Relaxed structures: amorphous SiO2/HfO2 with an oxide layer of 75% Cs and 25% Pa

Each slab has the added oxide between SiO2 below and HfO2 above. Learned potentials melted, quenched and relaxed it. DFT then relaxed only its middle, for up to 12 steps.

A slab (Cs6Hf24O104Pa2Si24), relaxed in r2SCAN:
160
Lattice="10.5 0 0 0 10.5 0 0 0 30" pbc="T T F"
O 8.712 0.802 5.104
O 0.924 1.578 5.219
O 3.571 0.845 5.271
O 9.361 3.34 5.346
O 3.072 6.178 5.26
O 2.744 3.464 5.36
O 8.337 8.736 5.546
O 6.132 10.405 5.502
Si 9.87 1.815 5.684
O 0.664 5.128 5.667
O 4.128 8.732 5.73
Si 2.43 1.911 5.788
O 8.807 6.131 5.756
Si 7.721 10.218 5.848
Si 2.249 4.91 5.908
Si 4.583 10.281 6.029
Si 9.651 4.77 6.09
Si 3.612 7.319 6.316
Si 8.448 7.494 6.586
O 4.711 6.505 7.194
O 9.931 1.533 7.287
O 7.008 7.413 7.28
O 2.352 7.602 7.326
O 2.51 1.845 7.415
O 2.392 4.998 7.533
O 7.852 10.403 7.46
O 4.439 0.126 7.632
O 9.295 4.494 7.662
O 9.434 7.773 7.864
O 7.606 2.42 7.956
O 6.715 4.896 8.044
Si 8.604 1.15 8.141
Si 6.062 6.389 8.055
Si 3.667 1.329 8.434
Si 7.96 3.932 8.415
Si 2.115 6.365 8.365
O 4.771 2.489 8.81
O 0.653 6.313 9.018
Si 9.89 7.262 9.334
O 3.127 6.667 9.575
O 5.9 6.951 9.555
O 3.042 0.6 9.733
O 8.933 0.784 9.654
O 8.407 3.759 9.968
O 8.727 6.41 10.109
Si 4.451 3.344 10.191
O 2.927 3.917 10.157
O 10.318 8.359 10.444
O 5.373 4.63 10.519
O 0.742 0.413 10.845
O 0.476 3.984 10.91
Si 5.563 6.185 10.927
Si 2.277 10.422 11.003
Si 9.676 0.726 11.08
Si 2.91 7.188 11.091
O 2.592 8.794 11.064
Si 9.432 3.653 11.215
Si 1.968 4.332 11.408
O 4.631 2.354 11.455
Si 8.395 6.239 11.699
O 4.402 6.984 11.728
O 9.382 2.15 11.811
O 2.013 5.958 11.762
O 6.803 6.27 11.951
O 9.049 10.031 11.979
Si 10.023 8.669 12.076
O 2.873 0.642 12.327
O 8.926 4.802 12.257
O 9 7.455 12.546
O 2.475 3.361 12.628
Si 3.58 2.095 12.708
O 0.709 8.817 13.066
Cs 5.817 9.744 13.229
O 4.346 1.912 14.05
Cs 6.667 3.975 14.486
Cs 0.796 6.469 15.015
O 3.773 6.554 15.184
Cs 2.292 10.314 15.389
O 8.77 2.61 15.645
Cs 8.973 9.989 16.243
Cs 3.277 3.438 16.279
Pa 4.215 7.002 17.022
O 5.692 5.187 17.065
O 0.662 1.511 17.224
Hf 9.827 2.965 17.183
O 0.535 4.531 17.172
O 2.206 8.101 17.197
O 5.852 8.328 17.159
O 7.994 2.95 18.596
O 2.924 5.936 18.616
O 7.842 6.681 18.788
O 2.496 3.03 18.924
O 5.324 2.962 18.949
Pa 6.583 4.88 18.903
O 10.498 9.967 18.906
O 2.542 10.227 18.894
O 7.784 10.186 18.861
O 0.234 6.669 19.018
Hf 1.369 8.444 18.992
O 5.282 10.232 19.026
O 5.247 6.772 19.097
Hf 1.312 1.304 19.248
O 0.009 3.061 19.217
Hf 1.261 4.801 19.17
Hf 6.525 8.475 19.2
Hf 6.56 1.321 19.381
Hf 9.242 6.673 20.434
O 2.8 8.203 20.406
Hf 3.855 3.064 20.481
Hf 3.828 6.426 20.538
Hf 3.889 10.094 20.482
Hf 9.189 10.053 20.48
Hf 9.103 3.095 20.58
O 7.988 4.823 20.556
O 8.02 8.36 20.653
O 2.774 1.341 20.788
O 7.985 1.381 20.781
O 2.666 4.781 20.822
O 0.033 1.242 20.922
O 5.253 4.821 20.85
O 10.487 4.898 20.919
O 0.032 8.373 20.947
O 5.309 8.46 20.944
O 5.296 1.36 20.98
O 4.13 3.087 22.605
O 9.384 3.106 22.604
O 4.135 6.577 22.611
O 9.387 6.605 22.603
O 4.129 10.1 22.614
O 9.382 10.094 22.612
O 1.407 3.099 22.806
O 6.659 3.096 22.792
O 1.414 6.599 22.803
O 6.66 6.593 22.794
O 1.408 10.096 22.819
O 6.654 10.098 22.808
Hf 0.295 1.349 23.097
Hf 5.538 1.348 23.094
Hf 5.539 4.843 23.088
Hf 0.294 4.851 23.09
Hf 0.294 8.346 23.102
Hf 5.546 8.342 23.092
Hf 2.878 3.095 24.193
Hf 8.123 3.101 24.185
Hf 2.878 6.59 24.195
Hf 8.128 6.596 24.185
Hf 2.879 10.094 24.202
Hf 8.126 10.098 24.193
O 1.728 1.349 24.627
O 4.169 1.347 24.571
O 6.976 1.354 24.618
O 9.414 1.355 24.559
O 1.725 4.849 24.623
O 4.168 4.834 24.565
O 6.973 4.847 24.614
O 9.415 4.855 24.555
O 1.73 8.341 24.632
O 4.17 8.338 24.559
O 6.979 8.344 24.616
O 9.418 8.347 24.568

A slab (Cs6Hf24O104Pa2Si24), relaxed in r2SCAN:
160
Lattice="10.5 0 0 0 10.5 0 0 0 30" pbc="T T F"
O 4.519 5.859 5.099
O 6.736 7.377 5.238
O 4.384 8.617 5.2
O 4.951 3.143 5.433
O 5.227 0.574 5.635
O 8.844 5.83 5.576
Si 5.155 7.275 5.622
O 8.979 3.137 5.775
O 2.621 10.382 5.888
O 0.638 4.596 6.032
Si 4.517 4.554 6.09
Si 4.161 9.939 6.107
Si 8.043 7.101 6.173
O 9.036 8.365 6.234
O 8.569 0.456 6.281
O 1.422 2.11 6.343
Si 9.541 4.578 6.292
Si 5.426 1.963 6.45
Si 8.461 1.982 6.797
O 3.075 4.313 6.783
Si 1.598 0.597 6.923
Si 1.624 3.633 6.897
O 6.899 2.22 7.016
Si 9.264 9.726 7.071
O 0.322 10.137 7.116
O 5.689 4.797 7.197
O 5.017 7.252 7.248
Cs 1.899 7.355 7.6
O 7.51 6.721 7.67
O 4.37 9.854 7.746
O 4.508 1.939 7.804
O 9.303 4.631 7.925
Si 6.006 6.187 7.969
O 9.339 2.092 8.178
O 2.257 0.732 8.402
O 1.1 3.578 8.45
O 8.564 9.489 8.538
Si 3.866 0.668 8.588
Si 10.008 3.449 8.81
O 5.725 6.019 9.517
O 10.109 7.506 9.559
Si 8.839 8.616 9.971
O 4.181 0.848 10.125
O 1.631 5.518 10.169
O 9.731 3.743 10.348
O 7.331 7.893 10.271
O 4.551 8.119 10.517
Si 0.683 6.831 10.645
Si 5.916 7.228 10.633
O 2.75 2.803 10.708
O 1.834 7.971 10.93
Cs 6.516 3.28 11.006
Si 2.272 4.266 11.18
O 9.254 9.471 11.183
Si 3.328 1.293 11.6
Si 3.283 8.483 11.552
O 10.181 6.174 11.736
O 3.598 5.012 11.791
Si 10.012 4.519 11.858
O 3.337 10.011 11.903
O 5.818 6.452 12.066
O 1.046 4.092 12.235
O 1.94 1.286 12.598
O 4.473 1.969 12.562
O 8.87 4.075 12.802
Si 4.359 6.053 12.778
O 3.55 7.486 12.849
Cs 9.193 1.081 12.87
Si 2.132 1.411 14.204
O 4.554 5.404 14.208
O 6.46 3.084 14.446
O 2.456 3.002 14.507
Pa 4.59 3.054 14.569
Cs 6.353 8.382 14.552
O 3.48 0.724 14.878
O 0.825 0.785 14.92
Cs 8.787 4.293 15.639
Cs 2.156 6.636 15.675
O 8.966 0.461 15.838
O 6.308 0.567 16.201
Si 0.045 0.491 16.345
O 4.244 2.575 16.741
O 4.082 8.882 16.654
Si 7.736 0.14 16.884
Pa 4.266 0.325 16.949
O 7.65 9.032 17.043
O 0.483 9.577 16.986
O 0.214 1.813 17.253
O 8.145 0.993 18.261
O 2.249 4.312 18.446
O 8.884 6.627 18.48
O 9.207 3.748 18.622
O 5.835 4.246 18.565
O 2.301 7.126 18.578
O 2.547 9.686 18.615
O 5.518 9.69 18.577
O 5.6 1.727 18.745
O 2.486 1.758 18.67
O 5.729 7.056 18.674
Hf 0.679 3.005 18.831
Hf 0.753 8.591 18.845
Hf 4.024 3.158 18.872
Hf 7.56 8.15 18.887
Hf 7.369 2.97 19.044
Hf 4.059 8.284 19.012
O 9.329 9.151 19.037
Hf 9.218 5.559 20.117
Hf 2.188 5.716 20.09
Hf 9.16 0.247 20.214
Hf 2.398 0.467 20.234
Hf 5.775 5.651 20.159
Hf 5.731 0.37 20.258
O 0.516 4.547 20.279
O 3.976 4.595 20.316
O 0.354 1.813 20.433
O 7.481 4.445 20.448
O 7.393 9.681 20.407
O 0.668 9.867 20.38
O 0.476 7.089 20.473
O 7.491 6.972 20.647
O 3.979 7.053 20.625
O 4.036 9.732 20.588
O 7.537 1.752 20.654
O 4.011 1.873 20.677
O 2.241 0.659 22.304
O 5.734 0.657 22.306
O 9.228 0.656 22.306
O 2.238 5.915 22.279
O 5.731 5.91 22.284
O 9.23 5.912 22.28
O 2.238 3.185 22.489
O 5.733 3.183 22.5
O 9.234 3.182 22.495
O 2.24 8.442 22.478
O 5.743 8.44 22.481
O 9.238 8.44 22.479
Hf 0.486 2.071 22.787
Hf 3.985 2.067 22.792
Hf 7.483 2.069 22.793
Hf 0.489 7.325 22.758
Hf 3.99 7.323 22.759
Hf 7.488 7.322 22.762
Hf 2.237 4.663 23.868
Hf 5.734 4.663 23.875
Hf 9.235 4.663 23.87
Hf 2.241 9.901 23.882
Hf 5.74 9.901 23.885
Hf 9.238 9.901 23.884
O 0.485 5.955 24.23
O 3.983 5.955 24.237
O 7.483 5.955 24.238
O 0.487 0.696 24.257
O 3.987 0.695 24.266
O 7.483 0.697 24.267
O 0.488 3.515 24.305
O 3.982 3.513 24.312
O 7.486 3.516 24.31
O 0.49 8.753 24.296
O 3.991 8.751 24.296
O 7.492 8.752 24.301

A slab (Cs6Hf24O104Pa2Si24), relaxed in r2SCAN:
160
Lattice="10.5 0 0 0 10.5 0 0 0 30" pbc="T T F"
O 7.79 6.24 5.105
O 10.41 6.859 5.095
O 4.939 6.402 5.157
O 6.233 4.165 5.33
O 9.533 4.225 5.436
O 2.525 7.428 5.48
O 0.733 9.463 5.467
O 2.498 0.951 5.645
O 7.831 2.153 5.727
Si 6.339 5.727 5.66
Si 9.263 5.832 5.688
O 10.414 1.648 5.752
Si 0.988 7.881 5.816
O 5.089 1.95 5.889
Si 1.001 0.464 6.093
Si 6.422 2.822 6.198
Si 9.294 2.764 6.161
Si 3.802 6.824 6.272
Si 3.625 1.691 6.557
O 2.949 3.075 7.044
O 4.55 7.909 7.237
O 3.467 5.588 7.306
O 6.349 5.993 7.267
O 9.305 6.053 7.312
O 0.857 7.606 7.418
O 0.977 0.293 7.699
O 1.061 4.887 7.655
O 7.126 8.416 7.742
O 3.947 0.714 7.79
O 9.174 3.035 7.785
O 6.599 3.22 7.785
Si 2.572 4.368 7.918
Si 0.24 6.236 8.048
Si 5.906 7.375 7.972
O 9.079 9.995 8.431
O 6.504 0.295 8.535
Si 7.905 3.385 8.762
Si 7.565 9.588 8.761
Si 0.073 10.38 8.939
Si 4.966 0.573 9.051
O 2.616 4.052 9.523
O 5.622 7.13 9.531
O 7.986 4.837 9.551
O 0.19 6.49 9.624
O 0.831 9.241 9.811
O 10.468 1.159 9.85
O 4.434 9.755 9.85
O 7.857 2.317 9.97
O 4.957 1.76 10.165
O 7.423 8.923 10.28
O 0.025 3.475 10.518
Si 1.559 3.873 10.774
Si 6.399 7.751 10.8
Si 8.074 5.238 11.124
Si 0.353 6.389 11.217
Si 0.276 1.792 11.297
Si 1.178 9.26 11.392
Si 4.221 9.488 11.43
O 7.095 6.481 11.508
Si 7.946 2.401 11.582
O 1.58 5.353 11.56
O 1.79 2.487 11.672
O 2.741 8.925 11.716
Si 5.127 1.756 11.825
O 9.467 5.782 11.757
O 5.309 8.344 11.843
O 7.669 3.957 12.03
O 0.499 7.846 11.954
O 0.725 0.16 12.055
O 6.752 1.482 12.162
O 9.361 1.873 12.165
O 4.455 0.314 12.307
O 4.596 2.961 12.649
Cs 4.329 5.661 13.321
Cs 8.77 10.119 14.115
Cs 2.53 1.802 14.606
O 6.539 7.63 14.645
Cs 8.735 5.788 14.72
O 9.517 3.131 15.194
Cs 1.582 8.347 15.399
Cs 6.237 2.405 15.469
O 3.76 4.136 16.105
O 3.923 6.928 16.107
Pa 5.511 8.443 16.099
O 3.96 9.926 16.346
O 6.989 9.995 16.349
O 0.175 0.563 16.428
Hf 10.097 2.455 16.802
Pa 3.864 5.33 17.606
O 8.589 1.481 17.846
O 1.159 3.572 17.755
O 5.953 6.612 17.811
O 1.787 6.287 18.001
O 2.124 1.123 18.129
O 5.449 1.194 18.078
O 8.995 3.935 18.116
O 5.78 3.996 18.095
O 9.035 6.456 18.09
O 1.953 9.064 18.149
O 9.073 9.313 18.203
O 5.511 9.145 18.289
Hf 0.383 10.372 18.339
Hf 7.246 10.482 18.327
Hf 3.768 10.454 18.392
Hf 0.167 5.241 18.603
Hf 7.338 5.281 18.575
O 3.856 6.676 19.484
O 0.098 1.45 19.608
Hf 1.991 2.559 19.569
Hf 5.413 2.567 19.59
Hf 2.035 7.729 19.645
Hf 8.83 2.522 19.704
O 3.587 3.919 19.712
Hf 5.561 7.768 19.716
Hf 9.044 7.907 19.673
O 7.176 1.411 19.938
O 3.75 1.418 19.955
O 7.285 6.647 20.031
O 0.254 6.688 20.016
O 7.296 3.973 20.149
O 3.721 9.149 20.105
O 0.278 9.184 20.13
O 7.289 9.188 20.08
O 0.274 3.958 20.162
O 1.996 2.799 21.771
O 5.494 2.798 21.771
O 8.995 2.798 21.773
O 1.993 8.048 21.773
O 5.496 8.048 21.775
O 8.995 8.049 21.775
O 1.996 0.074 21.968
O 5.498 0.073 21.967
O 8.995 0.072 21.972
O 1.999 5.324 21.965
O 5.495 5.323 21.968
O 8.996 5.322 21.971
Hf 0.247 4.21 22.256
Hf 3.746 4.209 22.256
Hf 7.245 4.21 22.256
Hf 0.246 9.459 22.259
Hf 3.746 9.46 22.256
Hf 7.246 9.459 22.261
Hf 1.997 1.546 23.355
Hf 5.497 1.544 23.355
Hf 8.996 1.545 23.356
Hf 1.998 6.794 23.355
Hf 5.495 6.794 23.357
Hf 8.997 6.794 23.357
O 0.247 2.836 23.726
O 3.746 2.837 23.728
O 7.242 2.836 23.727
O 0.246 8.084 23.73
O 3.742 8.088 23.727
O 7.245 8.087 23.732
O 0.247 0.397 23.782
O 3.747 0.397 23.781
O 7.245 0.397 23.786
O 0.249 5.644 23.781
O 3.747 5.647 23.784
O 7.244 5.648 23.781

A slab (Cs6Hf24O104Pa2Si24), relaxed in r2SCAN:
160
Lattice="10.5 0 0 0 10.5 0 0 0 30" pbc="T T F"
O 7.074 5.351 5.092
O 8.519 3.264 5.163
O 4.987 6.878 5.252
O 9.658 9.838 5.283
O 0.181 1.954 5.431
O 0.359 4.674 5.444
O 5.812 2.971 5.53
O 2.232 6.563 5.522
O 10.15 7.222 5.455
O 7.643 7.976 5.532
O 3.707 4.437 5.566
Si 6.57 6.749 5.742
Si 7.146 3.866 5.76
Si 9.993 3.36 5.854
Si 3.713 6.039 5.915
Si 0.732 6.16 6.023
Si 9.18 8.419 5.959
Si 0.029 0.477 6.083
O 3.584 1.677 6.175
Si 4.358 3.107 6.264
O 1.559 10.446 6.291
Si 2.772 0.63 7.133
O 6.54 6.491 7.331
O 7.267 3.893 7.385
O 9.779 0.637 7.527
O 9.819 3.483 7.466
O 3.912 6.239 7.519
O 9.44 8.628 7.578
O 0.684 6.24 7.653
O 3.672 9.899 7.735
O 4.418 3.445 7.834
Si 8.556 4.02 8.34
Si 5.299 6.483 8.342
O 2.139 1.494 8.362
Si 9.726 9.904 8.604
O 8.817 5.601 8.663
O 5.203 7.99 8.985
Si 10.328 6.182 9.061
Si 4.329 9.383 9.145
Si 4.646 3.74 9.381
O 5.318 5.262 9.463
O 8.381 10.261 9.462
O 8.428 3.077 9.628
O 5.276 0.106 9.66
O 0.387 9.752 9.711
Si 2.04 2.305 9.767
O 0.525 2.804 9.903
O 9.909 7.533 9.859
O 3.137 3.52 9.95
O 5.655 2.683 10.12
O 0.603 5.383 10.239
O 3.208 9.169 10.255
Si 9.634 2.831 10.7
Si 5.65 1.187 10.797
Si 0.024 8.609 10.91
Si 8.516 0.142 11.027
O 2.302 1.296 10.98
O 9.442 1.401 11.414
O 7.029 0.616 11.489
Cs 7.24 6.709 11.5
O 9.228 9.324 11.722
O 9.464 4.031 11.754
O 1.346 8.362 11.763
Si 2.959 8.758 11.831
Si 0.146 5.222 11.864
O 4.681 1.299 12.082
Si 3.075 1.146 12.383
O 10.01 6.542 12.419
O 4.04 7.77 12.366
O 1.302 4.39 12.663
O 2.88 10.107 12.817
O 2.63 2.245 13.449
Si 1.604 3.432 13.983
Cs 6.216 9.556 14.125
Cs 7.845 3.443 14.471
O 0.305 2.789 14.695
Cs 4.4 6.247 14.726
Cs 0.234 8.817 14.739
O 2.346 4.369 15.057
O 8.835 1.175 15.836
O 9.74 6.236 15.926
O 1.82 0.742 16.172
O 5.948 1.091 16.159
O 2.015 7.046 16.284
Hf 0.158 1.678 16.521
O 6.569 6.832 16.551
O 4.505 9.107 16.562
Pa 1.147 5.404 16.652
Pa 3.946 0.677 17.041
O 7.679 9.222 17.139
Hf 7.563 0.656 17.305
Hf 8.304 6.227 17.287
O 8.055 4.283 17.412
O 0.472 3.421 17.456
O 3.973 2.665 17.633
Hf 5.924 8.371 17.744
O 9.679 0.654 18.257
O 2.375 5.013 18.492
O 10.078 5.801 18.624
O 5.737 10.335 18.573
O 2.817 0.224 18.725
O 7.118 1.89 19.009
O 5.866 4.609 19.092
O 7.716 6.913 19.154
Hf 7.755 3.716 19.253
Hf 3.936 3.865 19.284
O 5.156 7.589 19.402
Hf 0.635 4.037 19.515
O 9.507 3.035 19.892
Cs 2.389 7.813 19.934
O 9.842 8.503 20.032
O 2.149 2.907 20.063
Hf 9.633 10.453 20.12
O 4.577 2.224 20.323
Hf 5.949 0.738 20.394
Hf 5.949 6.156 20.433
Hf 9.42 6.626 20.423
Hf 2.733 1.044 20.522
O 0.927 0.126 20.924
O 4.268 5.187 20.933
O 7.831 5.161 20.918
O 7.769 10.429 20.913
O 0.535 5.397 20.951
O 4.284 10.273 21.016
O 2.533 1.21 22.619
O 6.038 1.207 22.619
O 9.535 1.21 22.622
O 2.532 6.461 22.62
O 6.037 6.458 22.616
O 9.538 6.458 22.616
O 2.536 3.932 22.815
O 6.036 3.93 22.809
O 9.537 3.93 22.817
O 2.535 9.183 22.818
O 6.037 9.179 22.812
O 9.535 9.181 22.812
Hf 0.786 5.047 23.104
Hf 4.286 5.046 23.1
Hf 7.787 5.045 23.099
Hf 0.784 10.297 23.104
Hf 4.287 10.295 23.101
Hf 7.786 10.297 23.103
Hf 2.536 2.459 24.204
Hf 6.036 2.459 24.202
Hf 9.535 2.459 24.208
Hf 2.535 7.709 24.206
Hf 6.036 7.708 24.202
Hf 9.535 7.708 24.202
O 0.785 1.165 24.579
O 4.285 1.163 24.573
O 7.786 1.164 24.578
O 0.786 3.607 24.632
O 4.287 3.605 24.627
O 7.782 3.607 24.629
O 0.784 6.414 24.579
O 4.288 6.412 24.574
O 7.787 6.414 24.572
O 0.783 8.857 24.63
O 4.287 8.854 24.628
O 7.785 8.856 24.629

A slab (Cs6Hf24O104Pa2Si24), relaxed in r2SCAN:
160
Lattice="10.5 0 0 0 10.5 0 0 0 30" pbc="T T F"
O 1.726 0.815 5.096
O 8.563 4.352 5.15
O 8.873 7.211 5.23
O 9.904 9.843 5.218
O 4.494 1.259 5.295
O 7.326 1.817 5.42
O 9.898 2.016 5.455
O 2.766 3.223 5.478
O 5.592 3.574 5.702
Si 0.227 0.651 5.759
Si 2.967 1.622 5.789
Si 8.563 2.838 5.836
Si 8.208 5.837 5.806
O 6.58 5.995 5.759
Si 5.797 2.002 5.963
O 1.761 5.754 5.982
Si 9.53 8.482 6.045
Si 2.728 4.519 6.431
Si 5.654 4.928 6.567
O 0.451 7.987 6.599
O 4.114 5.325 6.693
Si 1.43 6.865 7.133
O 8.553 8.902 7.259
O 0.432 0.506 7.374
O 2.876 1.287 7.383
O 8.455 3.114 7.45
O 8.64 5.703 7.377
O 5.712 1.647 7.534
O 2.188 3.916 7.847
O 2.737 7.598 7.764
O 6.353 4.644 8.013
Si 7.969 4.474 8.224
Si 1.719 0.686 8.358
O 0.811 6.047 8.385
O 6.681 10.021 8.676
Si 8.082 9.222 8.756
Si 5.905 0.903 8.927
Si 1.647 4.831 9.049
O 2.156 9.784 8.996
Si 2.789 8.347 9.19
O 1.527 1.674 9.594
O 7.872 7.866 9.64
O 9.107 10.162 9.627
O 4.321 8.266 9.731
O 4.54 0.645 9.781
O 8.357 4.41 9.757
O 6.785 1.901 9.861
O 2.929 5.317 9.967
O 0.594 4.244 10.083
O 1.913 7.658 10.409
O 9.882 2.049 10.737
Si 9.369 0.538 10.964
Si 1.095 1.613 11.194
Si 2.571 6.374 11.155
Si 8.116 4.593 11.327
Si 7.713 7.598 11.273
Si 4.686 8.247 11.323
Si 4.134 0.64 11.368
Si 6.866 1.846 11.469
O 7.358 5.982 11.543
O 6.229 8.221 11.648
O 0.317 0.175 11.726
O 2.719 1.268 11.719
Si 0.54 4.357 11.681
O 7.976 0.713 11.869
O 7.261 3.348 11.989
O 3.872 6.938 11.962
O 4.097 9.619 11.961
O 5.399 1.457 12.087
O 9.526 4.659 12.162
O 1.527 5.606 12.155
O 8.85 8.127 12.196
O 1.128 2.968 12.256
Cs 3.88 3.731 13.616
Cs 0.784 8.508 13.651
Cs 9.453 2.17 14.26
Cs 8.245 6.431 14.906
O 3.975 2.097 15.829
O 10.187 10.275 15.837
O 0.211 5.609 16.054
Cs 5.762 10.262 16.38
O 0.63 2.45 16.661
Hf 2.753 2.212 17.226
O 6.866 7.442 17.247
Hf 0.187 4.35 17.417
Pa 10.256 0.535 17.61
O 2.141 0.327 17.694
O 2.351 4.122 17.765
O 8.704 4.142 17.837
Cs 2.349 7.372 17.751
O 8.299 10.276 17.963
Pa 7.122 7.387 19.145
O 3.641 2.108 19.176
O 9.045 1.857 19.272
O 0.639 5.173 19.285
O 6.152 5.28 19.336
O 0.486 9.719 19.285
O 6.016 9.403 19.36
O 1.116 2.122 19.533
O 6.502 2.1 19.49
Hf 7.714 3.839 19.531
Hf 2.357 0.318 19.804
Hf 7.641 0.339 19.817
Hf 2.385 3.997 19.833
O 3.254 9.01 19.914
O 3.355 5.762 19.973
O 8.555 5.982 19.993
O 8.45 8.731 20.224
Hf 5.028 2.123 20.947
Hf 10.215 2.084 20.998
Hf 4.977 5.4 21.008
Hf 10.208 5.522 21.01
Hf 4.857 9.286 21.013
O 9.036 3.742 21.063
Hf 10.201 9.194 21.056
O 5.825 7.353 21.245
O 9.021 0.424 21.328
O 3.783 0.554 21.26
O 3.799 3.678 21.277
O 0.556 7.357 21.43
O 1.074 0.318 21.506
O 6.278 0.354 21.494
O 6.317 3.817 21.493
O 1.048 3.899 21.503
O 10.316 2.1 23.15
O 5.066 2.1 23.156
O 5.063 5.603 23.156
O 10.314 5.602 23.151
O 5.062 9.101 23.157
O 10.313 9.1 23.151
O 2.345 2.101 23.349
O 7.593 2.102 23.353
O 2.342 5.601 23.35
O 7.591 5.604 23.354
O 2.341 9.102 23.35
O 7.59 9.102 23.354
Hf 1.23 0.352 23.634
Hf 6.48 0.352 23.642
Hf 1.232 3.85 23.634
Hf 6.481 3.852 23.64
Hf 1.229 7.351 23.634
Hf 6.478 7.353 23.643
Hf 3.816 2.1 24.74
Hf 9.068 2.101 24.738
Hf 3.814 5.6 24.74
Hf 9.067 5.602 24.737
Hf 3.813 9.101 24.741
Hf 9.067 9.101 24.738
O 5.111 0.351 25.113
O 10.362 0.352 25.105
O 10.362 3.849 25.105
O 5.111 3.851 25.11
O 5.11 7.351 25.115
O 10.362 7.352 25.108
O 2.669 0.352 25.163
O 7.921 0.352 25.166
O 2.67 3.851 25.164
O 7.923 3.854 25.165
O 2.669 7.351 25.162
O 7.922 7.353 25.166

A slab (Cs6Hf24O104Pa2Si24), relaxed in r2SCAN:
160
Lattice="10.5 0 0 0 10.5 0 0 0 30" pbc="T T F"
O 9.453 1.031 5.162
O 2.692 1.472 5.175
O 0.976 9.902 5.154
O 3.424 9.337 5.347
O 3.265 4.152 5.397
O 4.354 6.725 5.42
O 9.105 8.671 5.361
O 8.498 3.562 5.544
Si 9.963 10.041 5.674
O 0.69 3.065 5.793
O 5.934 4.643 5.832
Si 2.359 10.477 5.769
Si 2.338 2.895 5.925
O 8.193 6.123 5.888
Si 9.647 2.476 5.957
Si 4.397 5.188 6.035
Si 4.208 8.184 6.167
Si 7.524 4.675 6.272
O 5.645 8.907 6.446
Si 8.807 7.499 6.494
O 9.979 10.101 7.296
O 2.252 0.192 7.402
O 10.143 7.243 7.357
O 9.347 2.107 7.52
O 2.799 2.696 7.481
O 3.351 7.867 7.52
O 7.481 0.161 7.648
O 3.961 5.355 7.604
O 7.769 8.031 7.601
Si 6.704 9.219 7.631
O 7.533 4.379 7.859
Si 9.003 0.622 8.077
Si 2.952 1.328 8.346
Si 3.072 6.487 8.356
O 1.5 6.109 8.489
O 4.458 0.77 8.61
Si 0.375 7.204 8.772
O 5.859 9.121 9.041
Si 7.408 3.972 9.423
O 1.216 8.394 9.523
O 9.275 0.366 9.612
O 7.111 2.366 9.596
O 2.156 1.667 9.726
O 9.844 6.465 9.759
Si 4.855 10.165 9.767
O 3.451 6.904 9.878
O 0.835 4.053 10.11
O 6.217 4.763 10.164
O 8.759 4.243 10.323
Si 10.132 5.068 10.529
Si 2.543 8.125 10.482
O 3.549 9.432 10.473
Si 1.342 2.635 10.758
O 5.656 0.479 10.915
Si 6.744 1.69 11.048
Si 9.548 0.564 11.207
O 0.032 1.882 11.321
O 8.066 1.082 11.757
Si 5.843 4.492 11.764
O 4.228 4.62 11.855
O 1.996 7.615 11.935
O 6.182 2.862 11.998
O 10.494 5.655 12.021
O 10.094 9.853 12.009
O 2.237 2.94 12.059
Cs 8.082 7.909 12.645
O 6.647 5.367 12.783
Si 1.2 6.461 12.823
Si 3.164 3.999 12.921
O 2.223 5.32 13.304
Cs 8.915 3.535 13.515
Cs 1.593 0.205 13.899
O 0.549 7.187 14.091
O 3.732 3.368 14.232
Cs 4.835 6.724 14.701
O 8.759 7.062 15.527
Si 10.353 7.377 15.609
Cs 5.952 2.576 15.84
O 0.293 8.889 16.027
O 8.966 3.734 16.225
O 0.249 1.407 16.605
Cs 2.12 3.951 16.638
O 6.642 5.628 16.62
O 0.257 6.236 16.675
Hf 8.756 5.525 17.032
O 8.489 0.548 17.603
Hf 9.302 2.506 17.802
O 4.029 6.834 17.759
Pa 0.308 10.23 17.787
O 2.36 0.319 18.342
Hf 5.851 6.117 18.316
O 7.582 3.3 18.503
O 10.178 4.303 18.575
O 5.714 0.667 18.709
O 7.893 5.916 18.831
O 6.364 8.128 18.982
O 1.221 8.338 19.023
O 9.239 9.043 19.095
Hf 7.355 10.034 19.073
O 10.494 1.423 19.235
O 5.249 4.324 19.151
O 2.449 5.079 19.311
Hf 2.901 7.212 19.349
Hf 6.188 2.417 19.624
Hf 3.263 0.365 20.041
O 3.941 8.941 20.016
O 7.937 1.238 20.117
O 4.181 2.291 20.311
Hf 0.643 4.769 20.332
O 4.392 6.381 20.531
Hf 8.077 4.924 20.598
Hf 3.73 4.312 20.666
O 9.695 6.192 20.753
Pa 10.371 8.28 20.791
Hf 5.617 8.093 20.867
O 9.636 3.501 21.006
Hf 9.65 1.482 21.06
O 1.618 6.675 21.121
O 6.722 9.745 21.096
O 1.899 3.402 21.189
O 1.818 10.205 21.173
O 6.861 3.384 21.251
O 6.943 6.524 21.251
O 9.786 10.038 21.507
O 3.204 1.348 22.847
O 8.455 1.348 22.848
O 3.204 4.842 22.845
O 8.453 4.844 22.85
O 3.202 8.347 22.842
O 8.452 8.346 22.847
O 5.926 1.343 23.036
O 0.676 1.351 23.043
O 0.674 4.846 23.041
O 5.926 4.84 23.041
O 0.674 8.347 23.043
O 5.924 8.342 23.039
Hf 1.794 3.099 23.331
Hf 7.044 3.092 23.329
Hf 1.789 6.596 23.326
Hf 7.04 6.592 23.33
Hf 1.79 10.098 23.329
Hf 7.041 10.094 23.329
Hf 4.458 1.342 24.43
Hf 9.707 1.347 24.434
Hf 4.455 4.84 24.43
Hf 9.706 4.845 24.434
Hf 4.453 8.341 24.428
Hf 9.703 8.345 24.433
O 3.163 3.096 24.806
O 8.412 3.096 24.806
O 3.159 6.597 24.798
O 8.408 6.599 24.805
O 3.16 10.093 24.802
O 8.41 10.096 24.805
O 0.355 3.098 24.859
O 5.605 3.089 24.855
O 0.351 6.595 24.855
O 5.6 6.59 24.854
O 0.351 10.098 24.854
O 5.602 10.092 24.852
